Relaxed structures from a DFT study of the etch step (*O)2Si(OH)2 + HF(g) + H2O(g) → (*O)2SiF(OH) + H2O(g) + H2O(g) (HF replacing OH, with H2O as the proton's relay) on amorphous SiO2 with 4.1 OH per nm²

They can include metastable forms and reference structures, such as a clean host or a free molecule. Learned potentials proposed many of the starting structures, and made any amorphous part.

A slab (FH15O61Si29), relaxed in r2SCAN+rVV10 with the first 34 atoms held:
106
Lattice="12.0481 0 0 -0.1842 12.0409 0 0 0 25" pbc="T T F"
H 6.495 8.504 6
H 1.397 2.37 6.221
H 5.891 4.253 6.189
H 11.44 11.547 6.235
O 0.269 11.591 6.618
O 0.771 2.226 6.933
O 8.161 3.645 7.092
H 10.633 4.226 7.212
Si 6.606 3.958 7.436
Si 6.571 8.685 7.449
Si 0.771 0.764 7.654
O 7.192 10.182 7.744
H 2.94 4.14 7.884
Si 9.444 3.98 8.027
O 5.941 2.668 8.148
O 7.549 7.546 8.092
O 5.076 8.57 8.086
O 2.237 0.405 8.21
O 6.488 5.182 8.481
O 9.145 0.083 8.704
O 11.695 0.874 8.784
O 9.067 5.368 8.81
O 3.884 10.753 8.875
O 9.703 2.679 8.951
Si 7.654 6.183 8.968
Si 7.948 10.878 9.001
Si 3.326 0.06 9.347
Si 10.2 1.178 9.301
Si 4.285 9.267 9.312
O 8.806 9.659 9.647
O 2.968 8.441 9.835
O 6.863 11.426 10.101
O 5.329 9.28 10.562
O 2.308 11.819 10.685
Si 3.016 4.298 9.332
O 3.004 5.893 9.471
O 4.471 1.167 9.662
Si 5.366 2.517 9.668
O 4.39 3.753 9.986
O 1.816 3.587 10.159
O 7.332 6.4 10.545
Si 2.841 7.024 10.582
O 6.533 2.631 10.807
O 10.361 1.09 10.9
Si 9.198 9.469 11.213
O 1.4 6.788 11.294
O 11.74 3.275 11.55
O 10.697 9.966 11.476
O 4.123 7.039 11.589
O 9.065 3.19 11.742
Si 1.307 3.309 11.674
O 9 7.956 11.719
Si 7.117 11.498 11.704
Si 10.466 2.358 11.91
Si 4.957 8.408 11.913
O 7.984 0.871 12.018
Si 7.637 2.444 11.982
Si 7.653 7.084 11.968
Si 2.008 0.28 12.141
O 8.18 10.361 12.097
O 1.952 1.913 12.223
O 0.331 11.777 12.352
O 6.407 8.003 12.474
O 1.696 4.57 12.65
O 5.873 11.376 12.736
Si 1.173 6.116 12.762
Si 11.446 10.547 12.784
O 3.992 9.275 12.866
O 7.918 6.09 13.22
O 0.272 9.303 13.33
O 2.757 11.622 13.269
O 10.719 1.823 13.403
O 11.711 6.124 13.375
O 7.203 2.776 13.51
O 1.968 7.158 13.736
O 10.367 11.178 13.833
Si 3.374 10.289 13.968
Si 1.18 8.45 14.374
Si 5.946 11.359 14.387
Si 10.374 0.644 14.46
Si 8.16 6.63 14.746
H 8.054 10.679 14.695
O 8.798 0.871 14.797
Si 7.492 1.848 14.833
O 9.697 7.132 14.815
Si 11.202 6.576 14.876
O 2.3 9.49 14.89
O 7.155 10.385 14.887
O 4.575 10.737 14.939
O 6.258 0.813 14.964
H 7.151 8.687 15.071
O 7.14 7.734 15.284
O 0.136 7.772 15.417
O 11.332 0.681 15.735
O 7.901 5.389 15.803
H 7.611 3.782 15.883
O 11.152 5.323 15.894
H 11.846 4.662 16.014
O 7.605 2.824 16.109
H 11.623 1.512 16.155
H 7.371 5.711 16.542
F 11.965 2.955 16.925
H 9.793 4.459 17.124
H 9.048 3.118 17.247
H 11.039 3.168 17.297
O 9.778 3.635 17.639

A slab (FH15O61Si29), relaxed in r2SCAN+rVV10 with the first 34 atoms held:
106
Lattice="12.0481 0 0 -0.1842 12.0409 0 0 0 25" pbc="T T F"
H 6.495 8.504 6
H 1.397 2.37 6.221
H 5.891 4.253 6.189
H 11.44 11.547 6.235
O 0.269 11.591 6.618
O 0.771 2.226 6.933
O 8.161 3.645 7.092
H 10.633 4.226 7.212
Si 6.606 3.958 7.436
Si 6.571 8.685 7.449
Si 0.771 0.764 7.654
O 7.192 10.182 7.744
H 2.94 4.14 7.884
Si 9.444 3.98 8.027
O 5.941 2.668 8.148
O 7.549 7.546 8.092
O 5.076 8.57 8.086
O 2.237 0.405 8.21
O 6.488 5.182 8.481
O 9.145 0.083 8.704
O 11.695 0.874 8.784
O 9.067 5.368 8.81
O 3.884 10.753 8.875
O 9.703 2.679 8.951
Si 7.654 6.183 8.968
Si 7.948 10.878 9.001
Si 3.326 0.06 9.347
Si 10.2 1.178 9.301
Si 4.285 9.267 9.312
O 8.806 9.659 9.647
O 2.968 8.441 9.835
O 6.863 11.426 10.101
O 5.329 9.28 10.562
O 2.308 11.819 10.685
Si 3.008 4.294 9.332
O 3.007 5.89 9.463
O 4.474 1.164 9.662
Si 5.363 2.517 9.668
O 4.381 3.747 9.987
O 1.803 3.587 10.158
O 7.311 6.421 10.532
Si 2.851 7.02 10.575
O 6.529 2.636 10.809
O 10.343 1.085 10.901
Si 9.202 9.471 11.213
O 1.412 6.79 11.286
O 10.694 9.976 11.49
O 11.731 3.255 11.563
O 4.138 7.03 11.576
Si 1.298 3.303 11.676
O 8.996 7.958 11.708
Si 7.11 11.488 11.706
O 9.051 3.174 11.788
Si 10.456 2.34 11.928
Si 4.959 8.404 11.912
O 7.955 0.865 12.033
Si 7.613 2.439 12.001
Si 7.649 7.087 11.957
Si 2.012 0.278 12.142
O 8.19 10.367 12.103
O 1.956 1.91 12.222
O 0.336 11.775 12.356
O 6.408 8.006 12.492
O 1.686 4.568 12.644
Si 1.172 6.115 12.749
O 5.874 11.326 12.74
Si 11.452 10.547 12.797
O 3.972 9.258 12.857
O 7.927 6.045 13.153
O 11.697 6.162 13.317
O 0.27 9.294 13.333
O 2.759 11.614 13.271
O 10.717 1.785 13.412
O 7.137 2.755 13.524
O 1.965 7.148 13.734
O 10.403 11.18 13.878
Si 3.362 10.271 13.965
Si 1.178 8.437 14.373
Si 5.946 11.277 14.391
Si 10.324 0.639 14.483
H 8.006 10.402 14.547
Si 8.244 6.458 14.705
O 9.697 7.2 14.717
O 8.75 0.881 14.787
Si 7.418 1.816 14.835
Si 11.192 6.6 14.818
O 2.288 9.481 14.894
O 7.115 10.256 14.886
O 4.562 10.688 14.946
O 6.232 0.735 14.973
H 7.001 8.294 15.163
O 7.106 7.356 15.382
O 0.132 7.76 15.418
O 8.397 5.088 15.585
H 9.34 4.885 15.735
O 11.179 5.242 15.703
O 11.19 0.756 15.832
H 7.623 3.716 15.965
O 7.487 2.753 16.156
H 10.849 1.351 16.515
H 11.238 5.203 16.675
H 8.793 2.473 17.198
O 9.647 2.375 17.696
H 10.321 3.714 18.042
F 10.765 4.56 18.206
H 9.442 1.86 18.483

A slab (FH15O61Si29), relaxed in r2SCAN+rVV10 with the first 34 atoms held:
106
Lattice="12.0481 0 0 -0.1842 12.0409 0 0 0 25" pbc="T T F"
H 6.495 8.504 6
H 1.397 2.37 6.221
H 5.891 4.253 6.189
H 11.44 11.547 6.235
O 0.269 11.591 6.618
O 0.771 2.226 6.933
O 8.161 3.645 7.092
H 10.633 4.226 7.212
Si 6.606 3.958 7.436
Si 6.571 8.685 7.449
Si 0.771 0.764 7.654
O 7.192 10.182 7.744
H 2.94 4.14 7.884
Si 9.444 3.98 8.027
O 5.941 2.668 8.148
O 7.549 7.546 8.092
O 5.076 8.57 8.086
O 2.237 0.405 8.21
O 6.488 5.182 8.481
O 9.145 0.083 8.704
O 11.695 0.874 8.784
O 9.067 5.368 8.81
O 3.884 10.753 8.875
O 9.703 2.679 8.951
Si 7.654 6.183 8.968
Si 7.948 10.878 9.001
Si 3.326 0.06 9.347
Si 10.2 1.178 9.301
Si 4.285 9.267 9.312
O 8.806 9.659 9.647
O 2.968 8.441 9.835
O 6.863 11.426 10.101
O 5.329 9.28 10.562
O 2.308 11.819 10.685
Si 3.016 4.296 9.333
O 3.002 5.892 9.471
O 4.469 1.165 9.658
Si 5.363 2.514 9.664
O 4.39 3.752 9.986
O 1.814 3.589 10.159
O 7.312 6.42 10.532
Si 2.843 7.024 10.58
O 6.534 2.605 10.794
O 10.344 1.092 10.902
Si 9.199 9.468 11.216
O 1.404 6.806 11.296
O 11.73 3.277 11.533
O 10.678 9.998 11.52
O 4.13 7.03 11.586
Si 1.297 3.314 11.673
O 8.999 7.953 11.709
Si 7.106 11.484 11.704
O 9.04 3.178 11.754
Si 10.453 2.368 11.906
Si 4.965 8.402 11.909
Si 7.612 2.431 11.992
Si 7.658 7.072 11.961
Si 2.007 0.282 12.144
O 7.957 0.853 12.069
O 8.174 10.352 12.102
O 1.948 1.916 12.219
O 0.327 11.794 12.38
O 6.406 7.982 12.495
O 1.678 4.583 12.644
O 5.858 11.295 12.714
Si 1.156 6.13 12.758
Si 11.412 10.593 12.833
O 3.979 9.241 12.869
O 7.942 6.017 13.144
O 2.765 11.611 13.262
O 10.718 1.85 13.4
O 11.7 6.186 13.352
O 0.225 9.344 13.392
O 7.122 2.782 13.494
O 1.968 7.172 13.737
O 10.329 11.261 13.874
Si 3.37 10.274 13.965
Si 1.158 8.462 14.392
Si 5.963 11.258 14.363
Si 10.323 0.733 14.496
H 8.027 10.379 14.457
H 3.906 6.561 14.629
Si 8.272 6.387 14.708
O 9.686 7.189 14.744
Si 7.373 1.883 14.845
O 7.153 10.253 14.847
O 6.264 0.719 14.905
O 8.8 1.108 14.919
Si 11.189 6.596 14.875
O 2.294 9.489 14.892
O 4.584 10.676 14.938
H 5.35 6.777 15.244
H 7.112 8.285 15.186
O 7.085 7.322 15.318
O 4.496 6.312 15.351
O 0.138 7.769 15.436
O 8.511 5.074 15.595
H 4.678 4.91 15.684
O 11.318 0.766 15.762
H 7.925 4.305 15.78
F 4.83 3.966 15.95
O 11.25 5.32 15.854
H 10.369 4.957 16.038
O 7.196 2.88 16.109
H 6.282 3.246 16.192
H 11.392 1.562 16.291

A slab (FH11O59Si29), relaxed in r2SCAN+rVV10 with the first 34 atoms held:
100
Lattice="12.0481 0 0 -0.1842 12.0409 0 0 0 25" pbc="T T F"
H 6.495 8.504 6
H 1.397 2.37 6.221
H 5.891 4.253 6.189
H 11.44 11.547 6.235
O 0.269 11.591 6.618
O 0.771 2.226 6.933
O 8.161 3.645 7.092
H 10.633 4.226 7.212
Si 6.606 3.958 7.436
Si 6.571 8.685 7.449
Si 0.771 0.764 7.654
O 7.192 10.182 7.744
H 2.94 4.14 7.884
Si 9.444 3.98 8.027
O 5.941 2.668 8.148
O 7.549 7.546 8.092
O 5.076 8.57 8.086
O 2.237 0.405 8.21
O 6.488 5.182 8.481
O 9.145 0.083 8.704
O 11.695 0.874 8.784
O 9.067 5.368 8.81
O 3.884 10.753 8.875
O 9.703 2.679 8.951
Si 7.654 6.183 8.968
Si 7.948 10.878 9.001
Si 3.326 0.06 9.347
Si 10.2 1.178 9.301
Si 4.285 9.267 9.312
O 8.806 9.659 9.647
O 2.968 8.441 9.835
O 6.863 11.426 10.101
O 5.329 9.28 10.562
O 2.308 11.819 10.685
Si 3.012 4.295 9.329
O 3.003 5.891 9.461
O 4.472 1.166 9.661
Si 5.366 2.518 9.672
O 4.384 3.751 9.985
O 1.806 3.585 10.152
O 7.322 6.423 10.535
Si 2.847 7.02 10.575
O 6.521 2.634 10.825
O 10.344 1.092 10.903
Si 9.204 9.481 11.213
O 1.407 6.787 11.287
O 10.694 9.996 11.486
O 11.732 3.268 11.552
O 4.136 7.027 11.573
Si 1.301 3.307 11.669
O 9.003 7.969 11.719
Si 7.107 11.49 11.705
O 9.043 3.182 11.771
Si 10.451 2.361 11.912
Si 4.955 8.402 11.91
O 7.95 0.866 12.041
Si 7.609 2.441 12.019
Si 7.654 7.097 11.956
Si 2.015 0.282 12.143
O 8.192 10.373 12.101
O 1.955 1.914 12.218
O 0.336 11.787 12.367
O 6.405 8.003 12.488
O 1.695 4.567 12.64
O 5.864 11.306 12.723
Si 1.174 6.113 12.752
O 3.958 9.252 12.847
Si 11.444 10.563 12.799
O 7.946 6.064 13.161
O 11.706 6.13 13.345
O 0.249 9.306 13.34
O 2.764 11.618 13.269
O 10.712 1.829 13.408
O 7.171 2.764 13.548
O 1.958 7.162 13.727
O 10.386 11.2 13.877
Si 3.362 10.269 13.959
Si 1.165 8.445 14.372
Si 5.947 11.27 14.375
Si 10.32 0.675 14.464
H 8.026 10.472 14.552
Si 8.226 6.483 14.71
O 8.755 0.877 14.8
O 9.732 7.04 14.836
O 6.231 0.726 14.935
Si 7.415 1.82 14.877
Si 11.259 6.53 14.884
O 2.274 9.495 14.887
O 7.136 10.264 14.863
O 4.572 10.665 14.935
H 7.098 8.411 15.167
O 7.152 7.461 15.363
O 0.128 7.775 15.422
F 8.162 5.133 15.54
O 11.276 0.938 15.74
H 11.214 4.411 15.682
O 11.493 5.302 15.9
O 7.392 2.674 16.225
H 7.525 3.625 16.179
H 11.255 0.329 16.48

A slab (FH11O59Si29), relaxed in r2SCAN+rVV10 with the first 34 atoms held:
100
Lattice="12.0481 0 0 -0.1842 12.0409 0 0 0 25" pbc="T T F"
H 6.495 8.504 6
H 1.397 2.37 6.221
H 5.891 4.253 6.189
H 11.44 11.547 6.235
O 0.269 11.591 6.618
O 0.771 2.226 6.933
O 8.161 3.645 7.092
H 10.633 4.226 7.212
Si 6.606 3.958 7.436
Si 6.571 8.685 7.449
Si 0.771 0.764 7.654
O 7.192 10.182 7.744
H 2.94 4.14 7.884
Si 9.444 3.98 8.027
O 5.941 2.668 8.148
O 7.549 7.546 8.092
O 5.076 8.57 8.086
O 2.237 0.405 8.21
O 6.488 5.182 8.481
O 9.145 0.083 8.704
O 11.695 0.874 8.784
O 9.067 5.368 8.81
O 3.884 10.753 8.875
O 9.703 2.679 8.951
Si 7.654 6.183 8.968
Si 7.948 10.878 9.001
Si 3.326 0.06 9.347
Si 10.2 1.178 9.301
Si 4.285 9.267 9.312
O 8.806 9.659 9.647
O 2.968 8.441 9.835
O 6.863 11.426 10.101
O 5.329 9.28 10.562
O 2.308 11.819 10.685
Si 3.011 4.294 9.33
O 2.998 5.89 9.465
O 4.471 1.166 9.661
Si 5.365 2.518 9.671
O 4.385 3.752 9.985
O 1.807 3.58 10.152
O 7.325 6.418 10.538
Si 2.844 7.021 10.576
O 6.521 2.634 10.822
O 10.345 1.091 10.901
Si 9.204 9.481 11.213
O 1.405 6.79 11.291
O 10.695 9.989 11.49
O 11.732 3.268 11.55
O 4.133 7.028 11.575
Si 1.301 3.303 11.669
O 9.004 7.968 11.718
Si 7.108 11.493 11.705
O 9.045 3.185 11.763
Si 10.451 2.36 11.912
Si 4.956 8.402 11.909
O 7.953 0.869 12.04
Si 7.613 2.444 12.012
Si 7.655 7.097 11.957
Si 2.013 0.278 12.143
O 8.19 10.373 12.1
O 1.953 1.911 12.221
O 0.336 11.781 12.368
O 6.406 8.002 12.484
O 1.698 4.566 12.638
O 5.866 11.317 12.726
Si 1.175 6.109 12.753
Si 11.444 10.558 12.803
O 3.966 9.254 12.852
O 7.946 6.075 13.176
O 11.706 6.122 13.349
O 0.252 9.3 13.342
O 2.764 11.616 13.27
O 10.708 1.818 13.401
O 7.174 2.774 13.54
O 1.958 7.154 13.733
O 10.384 11.193 13.876
Si 3.367 10.271 13.961
Si 1.17 8.443 14.374
Si 5.949 11.29 14.378
Si 10.328 0.664 14.465
H 8.04 10.529 14.621
Si 8.21 6.529 14.717
O 8.766 0.895 14.807
O 9.724 7.07 14.85
O 6.237 0.746 14.937
Si 7.427 1.836 14.87
Si 11.243 6.537 14.867
O 2.285 9.487 14.888
O 7.14 10.291 14.874
O 4.574 10.681 14.937
H 7.111 8.488 15.139
O 7.148 7.536 15.341
O 0.131 7.765 15.422
F 8.108 5.209 15.593
O 11.281 0.758 15.764
O 11.413 5.205 15.776
H 7.524 3.664 16.128
H 11.365 1.607 16.203
O 7.416 2.711 16.207
H 11.269 5.286 16.721

A slab (FH11O59Si29), relaxed in r2SCAN+rVV10 with the first 34 atoms held:
100
Lattice="12.0481 0 0 -0.1842 12.0409 0 0 0 25" pbc="T T F"
H 6.495 8.504 6
H 1.397 2.37 6.221
H 5.891 4.253 6.189
H 11.44 11.547 6.235
O 0.269 11.591 6.618
O 0.771 2.226 6.933
O 8.161 3.645 7.092
H 10.633 4.226 7.212
Si 6.606 3.958 7.436
Si 6.571 8.685 7.449
Si 0.771 0.764 7.654
O 7.192 10.182 7.744
H 2.94 4.14 7.884
Si 9.444 3.98 8.027
O 5.941 2.668 8.148
O 7.549 7.546 8.092
O 5.076 8.57 8.086
O 2.237 0.405 8.21
O 6.488 5.182 8.481
O 9.145 0.083 8.704
O 11.695 0.874 8.784
O 9.067 5.368 8.81
O 3.884 10.753 8.875
O 9.703 2.679 8.951
Si 7.654 6.183 8.968
Si 7.948 10.878 9.001
Si 3.326 0.06 9.347
Si 10.2 1.178 9.301
Si 4.285 9.267 9.312
O 8.806 9.659 9.647
O 2.968 8.441 9.835
O 6.863 11.426 10.101
O 5.329 9.28 10.562
O 2.308 11.819 10.685
Si 3.011 4.295 9.329
O 3.004 5.891 9.457
O 4.471 1.166 9.661
Si 5.364 2.518 9.671
O 4.383 3.751 9.985
O 1.806 3.583 10.149
O 7.323 6.423 10.535
Si 2.846 7.019 10.572
O 6.52 2.635 10.822
O 10.343 1.091 10.903
Si 9.203 9.484 11.215
O 1.404 6.784 11.279
O 11.732 3.268 11.548
O 10.688 10.003 11.501
O 4.136 7.025 11.571
Si 1.302 3.305 11.667
O 9.002 7.971 11.719
Si 7.104 11.491 11.705
O 9.041 3.184 11.769
Si 10.449 2.363 11.909
Si 4.955 8.4 11.908
O 7.947 0.868 12.043
Si 7.607 2.443 12.016
Si 7.655 7.097 11.956
Si 2.015 0.279 12.144
O 8.189 10.375 12.103
O 1.955 1.912 12.217
O 0.336 11.787 12.375
O 6.405 8.001 12.487
O 1.696 4.566 12.636
Si 1.172 6.111 12.745
O 5.861 11.306 12.722
O 3.958 9.25 12.846
Si 11.438 10.57 12.815
O 7.948 6.064 13.162
O 11.704 6.125 13.339
O 2.765 11.614 13.269
O 10.707 1.836 13.405
O 0.236 9.308 13.358
O 7.164 2.772 13.544
O 1.956 7.162 13.717
O 10.386 11.218 13.894
Si 3.361 10.264 13.959
Si 1.163 8.439 14.375
Si 5.944 11.272 14.373
Si 10.309 0.695 14.472
H 8.027 10.478 14.545
Si 8.226 6.486 14.71
O 8.743 0.892 14.803
O 9.735 7.031 14.839
O 6.218 0.731 14.928
Si 7.398 1.829 14.873
Si 11.261 6.515 14.882
O 2.276 9.487 14.885
O 7.139 10.276 14.865
O 4.572 10.661 14.935
H 7.105 8.422 15.161
O 7.155 7.471 15.358
O 0.137 7.752 15.424
F 8.149 5.137 15.542
H 11.193 4.393 15.671
O 11.249 0.992 15.753
O 11.491 5.278 15.89
O 7.364 2.683 16.222
H 7.506 3.632 16.177
H 11.087 0.545 16.585

A slab (FH11O59Si29), relaxed in r2SCAN+rVV10 with the first 34 atoms held:
100
Lattice="12.0481 0 0 -0.1842 12.0409 0 0 0 25" pbc="T T F"
H 6.495 8.504 6
H 1.397 2.37 6.221
H 5.891 4.253 6.189
H 11.44 11.547 6.236
O 0.269 11.59 6.618
O 0.771 2.226 6.933
O 8.161 3.645 7.092
H 10.634 4.226 7.212
Si 6.606 3.958 7.436
Si 6.571 8.685 7.449
Si 0.771 0.764 7.654
O 7.192 10.182 7.744
H 2.94 4.14 7.884
Si 9.444 3.98 8.027
O 5.941 2.668 8.148
O 7.549 7.546 8.092
O 5.076 8.57 8.086
O 2.237 0.405 8.21
O 6.488 5.182 8.481
O 9.145 0.083 8.704
O 11.695 0.874 8.784
O 9.067 5.368 8.81
O 3.884 10.753 8.875
O 9.703 2.679 8.951
Si 7.654 6.183 8.968
Si 7.948 10.878 9
Si 3.326 0.06 9.346
Si 10.2 1.178 9.301
Si 4.285 9.267 9.312
O 8.806 9.659 9.647
O 2.968 8.441 9.835
O 6.863 11.426 10.101
O 5.329 9.28 10.562
O 2.308 11.819 10.685
Si 3.015 4.294 9.329
O 3.009 5.891 9.456
O 4.472 1.166 9.661
Si 5.367 2.517 9.673
O 4.386 3.75 9.986
O 1.81 3.587 10.155
O 7.324 6.42 10.536
Si 2.849 7.018 10.569
O 6.523 2.631 10.824
O 10.345 1.09 10.902
Si 9.2 9.479 11.214
O 1.405 6.781 11.274
O 11.732 3.266 11.546
O 10.688 9.995 11.496
O 4.135 7.025 11.572
Si 1.3 3.303 11.668
O 9.003 7.967 11.718
Si 7.104 11.49 11.705
O 9.045 3.18 11.771
Si 10.453 2.358 11.913
Si 4.956 8.4 11.909
O 7.951 0.865 12.044
Si 7.612 2.44 12.019
Si 7.655 7.094 11.958
Si 2.012 0.276 12.144
O 8.185 10.369 12.102
O 1.951 1.909 12.22
O 0.335 11.778 12.371
O 6.405 8.001 12.485
O 1.69 4.565 12.644
Si 1.17 6.113 12.739
O 5.86 11.312 12.723
O 3.96 9.249 12.848
Si 11.435 10.563 12.811
O 7.943 6.067 13.169
O 11.707 6.131 13.343
O 2.761 11.612 13.271
O 10.722 1.819 13.402
O 0.232 9.301 13.359
O 7.17 2.77 13.546
O 1.96 7.157 13.715
O 10.379 11.208 13.885
Si 3.361 10.263 13.96
Si 1.162 8.433 14.371
Si 5.942 11.282 14.374
Si 10.317 0.687 14.472
H 8.03 10.51 14.575
Si 8.204 6.5 14.718
O 8.752 0.889 14.808
O 9.715 7.048 14.85
O 6.224 0.739 14.933
Si 7.41 1.832 14.878
Si 11.23 6.516 14.875
O 2.276 9.481 14.884
O 7.139 10.287 14.867
O 4.57 10.669 14.935
H 7.106 8.457 15.139
O 7.139 7.507 15.342
O 0.141 7.734 15.421
F 8.088 5.171 15.57
O 11.27 0.944 15.752
O 11.257 5.227 15.843
H -0.004 4.688 15.936
O 7.37 2.687 16.226
H 7.588 3.623 16.188
H 11.086 0.496 16.578

A slab (FH11O59Si29), relaxed in r2SCAN+rVV10 with the first 34 atoms held:
100
Lattice="12.0481 0 0 -0.1842 12.0409 0 0 0 25" pbc="T T F"
H 6.495 8.504 6
H 1.397 2.37 6.221
H 5.891 4.253 6.189
H 11.44 11.547 6.235
O 0.269 11.591 6.618
O 0.771 2.226 6.933
O 8.161 3.645 7.092
H 10.633 4.226 7.212
Si 6.606 3.958 7.436
Si 6.571 8.685 7.449
Si 0.771 0.764 7.654
O 7.192 10.182 7.744
H 2.94 4.14 7.884
Si 9.444 3.98 8.027
O 5.941 2.668 8.148
O 7.549 7.546 8.092
O 5.076 8.57 8.086
O 2.237 0.405 8.21
O 6.488 5.182 8.481
O 9.145 0.083 8.704
O 11.695 0.874 8.784
O 9.067 5.368 8.81
O 3.884 10.753 8.875
O 9.703 2.679 8.951
Si 7.654 6.183 8.968
Si 7.948 10.878 9.001
Si 3.326 0.06 9.347
Si 10.2 1.178 9.301
Si 4.285 9.267 9.312
O 8.806 9.659 9.647
O 2.968 8.441 9.835
O 6.863 11.426 10.101
O 5.329 9.28 10.562
O 2.308 11.819 10.685
Si 3.014 4.298 9.33
O 3.02 5.894 9.461
O 4.47 1.163 9.657
Si 5.361 2.513 9.663
O 4.381 3.744 9.988
O 1.802 3.607 10.156
O 7.309 6.458 10.518
Si 2.858 7.023 10.572
O 6.533 2.617 10.786
O 10.35 1.099 10.902
Si 9.183 9.48 11.221
O 1.411 6.795 11.276
O 11.724 3.292 11.545
O 10.66 10.02 11.507
O 4.133 7.035 11.585
Si 1.292 3.319 11.668
O 9.003 7.967 11.745
Si 7.089 11.5 11.708
O 9.035 3.175 11.753
Si 10.449 2.371 11.912
Si 4.974 8.4 11.923
Si 7.6 2.441 11.994
Si 7.665 7.073 11.959
Si 2.002 0.288 12.137
O 7.955 0.867 12.053
O 8.148 10.353 12.106
O 1.947 1.924 12.211
O 0.32 11.806 12.363
O 6.408 7.946 12.522
O 1.689 4.581 12.649
Si 1.176 6.131 12.738
O 5.842 11.34 12.721
Si 11.399 10.614 12.816
O 3.992 9.257 12.872
O 7.993 5.911 13.023
O 11.711 6.154 13.343
O 2.75 11.62 13.258
O 10.747 1.828 13.393
O 0.205 9.353 13.367
O 7.073 2.808 13.479
O 1.936 7.189 13.728
O 10.333 11.26 13.877
Si 3.377 10.292 13.961
H 7.934 10.3 14.329
Si 1.147 8.487 14.36
Si 5.948 11.329 14.381
Si 10.272 0.738 14.477
O 9.306 4.176 14.536
Si 8.617 5.636 14.473
O 8.731 1.052 14.826
Si 7.352 1.93 14.848
O 6.201 0.799 14.917
Si 11.297 6.515 14.895
O 9.701 6.768 14.905
O 2.277 9.508 14.877
O 7.149 10.376 14.88
O 4.559 10.735 14.945
H 10.065 4.084 15.129
O 0.104 7.801 15.416
F 7.425 5.679 15.52
O 11.219 0.964 15.772
O 11.538 5.229 15.869
H 7.22 3.79 16.095
O 7.223 2.832 16.169
H 0.372 5.005 16.171
H 10.958 0.57 16.605
